Relaxed crystal structures

Cu2WS4 (P-42m), relaxed in HSE06+D3:
{"group": "P-42m", "cell": {"a": 5.376, "c": 5.005}, "sites": [["Cu", "2e", 0.5, 0, 0], ["W", "1a", 0, 0, 0], ["S", "4n", 0.2373, 0.2373, 0.2576]]}

Cu4TiS4 (I-42m), relaxed in HSE06+D3:
{"group": "I-42m", "cell": {"a": 5.379, "c": 10.397}, "sites": [["Ti", "2a", 0, 0, 0], ["Cu", "4c", 0, 0.5, 0], ["Cu", "4e", 0, 0, 0.2612], ["S", "8i", 0.2422, 0.2422, 0.1255]]}

Cu4HfS4 (P-42m), relaxed in HSE06+D3:
{"group": "P-42m", "cell": {"a": 5.485, "c": 5.506}, "sites": [["Hf", "1a", 0, 0, 0], ["Cu", "2e", 0.5, 0, 0], ["Cu", "1c", 0, 0, 0.5], ["Cu", "1d", 0.5, 0.5, 0], ["S", "4n", 0.2495, 0.2495, 0.2533]]}

TlCuS (P4/nmm), relaxed in HSE06+D3:
{"group": "P4/nmm", "origin": 2, "cell": {"a": 3.836, "c": 8.037}, "sites": [["Cu", "2a", 0.75, 0.25, 0], ["S", "2c", 0.25, 0.25, 0.1774], ["Tl", "2c", 0.25, 0.25, 0.6555]]}

CuAlS2 (R3m), relaxed in HSE06+D3:
{"group": "R3m", "cell": {"a": 3.738, "c": 17.917}, "sites": [["Al", "3a", 0, 0, 0], ["Cu", "3a", 0, 0, 0.4826], ["S", "3a", 0, 0, 0.1191], ["S", "3a", 0, 0, 0.6158]]}

CuAlS2 (Cmmm), relaxed in HSE06+D3:
{"group": "Cmmm", "cell": {"a": 9.029, "b": 9.079, "c": 3.689}, "sites": [["Cu", "4g", 0.168, 0, 0], ["Al", "4j", 0, 0.3357, 0.5], ["S", "4i", 0, 0.195, 0], ["S", "4h", 0.3134, 0, 0.5]]}

Cu4ZrS4 (P-42m), relaxed in HSE06+D3:
{"group": "P-42m", "cell": {"a": 5.492, "c": 5.502}, "sites": [["Zr", "1a", 0, 0, 0], ["Cu", "2e", 0.5, 0, 0], ["Cu", "1c", 0, 0, 0.5], ["Cu", "1d", 0.5, 0.5, 0], ["S", "4n", 0.2508, 0.2508, 0.2543]]}

CuAlS2 (Cm), relaxed in HSE06+D3:
{"group": "Cm", "cell": {"a": 13.715, "b": 3.7, "c": 6.373, "beta": 117.4}, "sites": [["Cu", "2a", 0, 0, 0], ["Al", "2a", 0.4848, 0, 0.4436], ["Al", "2a", 0.7376, 0, 0.3963], ["Cu", "2a", 0.2419, 0, 0.8869], ["S", "2a", 0.1856, 0, 0.1732], ["S", "2a", 0.6692, 0, 0.6539], ["S", "2a", 0.9278, 0, 0.5807], ["S", "2a", 0.4257, 0, 0.0655]]}
